Relaxed structures from a DFT study of the aqueous cleavage of the Ge-Ge bond of Ge(GeH3)(OH)2-GeH3 (a cluster model of germanium) by two HF; 3 further explicit waters, its parts already together

They can include metastable forms and fragments. Learned potentials proposed many of the starting structures.

The reactants' complex (2 F, 3 Ge, 16 H and 5 O atoms, singlet), relaxed in B3LYP-D4 in a continuum of water:
26
pbc="F F F"
O -1.19 0.934 0.227
Ge 0.603 1.013 0.57
O 1.166 -0.467 -0.414
Ge 1.592 2.996 -0.469
Ge 0.802 0.455 2.943
F -2.34 -2.345 -1.8
F -1.512 1.382 -2.504
O -0.368 -0.717 -2.649
O 0.346 -2.704 0.948
O -2.065 -1.616 0.437
H -1.392 1.221 -0.689
H 2.111 -0.421 -0.635
H 0.922 4.252 0.114
H 3.099 3.015 -0.158
H 1.368 2.928 -1.989
H -0.381 -0.443 3.345
H 0.788 1.748 3.776
H 2.129 -0.292 3.159
H -1.051 -1.393 -2.425
H -2.241 -2.019 -0.776
H 0.239 -0.689 -1.862
H -1.015 0.472 -2.608
H 0.652 -2.631 1.865
H 0.779 -1.954 0.472
H -1.81 -0.653 0.382
H -1.23 -2.071 0.738

The products' complex (2 F, 3 Ge, 16 H and 5 O atoms, singlet), relaxed in B3LYP-D4 in a continuum of water:
26
pbc="F F F"
O -1.672 -0.97 -0.858
Ge -0.459 -0.785 -2.169
O 0.79 -2.038 -1.91
Ge 0.227 1.476 -2.796
Ge 2.153 0.9 0.788
F 1.508 -2.471 0.73
F -1.301 -1.558 -3.555
O -2.167 1.3 0.517
O -0.951 0.307 2.846
O -0.729 -2.042 1.438
H -0.777 -1.247 2.025
H 1.095 -2.115 -0.98
H -0.111 1.652 -4.283
H -0.565 2.448 -1.915
H 1.735 1.575 -2.538
H 3.174 0.133 -0.067
H 2.24 0.435 2.253
H 2.459 2.408 0.718
H 0.735 0.65 0.264
H -1.9 -0.098 -0.429
H -1.727 1.055 1.362
H -1.607 1.994 0.135
H -0.086 0.68 3.08
H -1.468 0.326 3.667
H -1.138 -1.737 0.584
H 0.543 -2.28 1.092

An intermediate (2 F, 3 Ge, 16 H and 5 O atoms, singlet), relaxed in B3LYP-D4 in a continuum of water:
26
pbc="F F F"
O -1.298 0.542 0.313
Ge 1.008 0.739 0.363
O 0.952 -0.744 -0.762
Ge 0.727 2.844 -0.846
Ge 0.85 0.176 2.738
F -2.312 0.692 -2.254
F 2.897 0.726 0.282
O -0.247 -0.214 -3.083
O -0.08 -3.058 0.286
O -2.154 -1.751 1.46
H -1.714 0.605 -0.572
H 1.872 -0.979 -0.974
H -0.715 3.364 -0.747
H 1.699 3.878 -0.249
H 1.094 2.594 -2.322
H -0.514 0.59 3.314
H 1.978 0.915 3.48
H 1.044 -1.344 2.891
H -1.437 0.32 -2.653
H -1.65 -0.29 0.73
H 0.246 -0.436 -2.24
H 0.277 0.481 -3.513
H 0.579 -3.4 0.909
H 0.325 -2.237 -0.089
H -2.014 -1.692 2.417
H -1.416 -2.321 1.124

An intermediate (2 F, 3 Ge, 16 H and 5 O atoms, singlet), relaxed in B3LYP-D4 in a continuum of water:
26
pbc="F F F"
O 0.203 1.745 -0.473
Ge -0.612 0.183 -1.09
O -1.62 0.171 0.697
Ge -2.609 0.547 -2.449
Ge 0.502 -1.924 -0.55
F 0.512 0.39 -2.688
F -3.101 -1.705 0.911
O -0.013 -0.016 2.814
O 3.722 0.012 0.853
O 1.664 1.434 1.565
H 0.735 2.103 -1.203
H -2.155 0.974 0.801
H -3.88 0.662 -1.584
H -2.779 -0.63 -3.432
H -2.437 1.843 -3.267
H 2.014 -1.79 -0.831
H -0.05 -3.034 -1.468
H 0.299 -2.345 0.917
H 2.477 0.893 1.285
H -2.468 -0.889 0.812
H -0.668 0.004 2.055
H 0.275 -0.941 2.873
H 4.403 0.533 0.395
H 3.424 -0.642 0.198
H 1.068 0.825 2.15
H 1.093 1.598 0.707
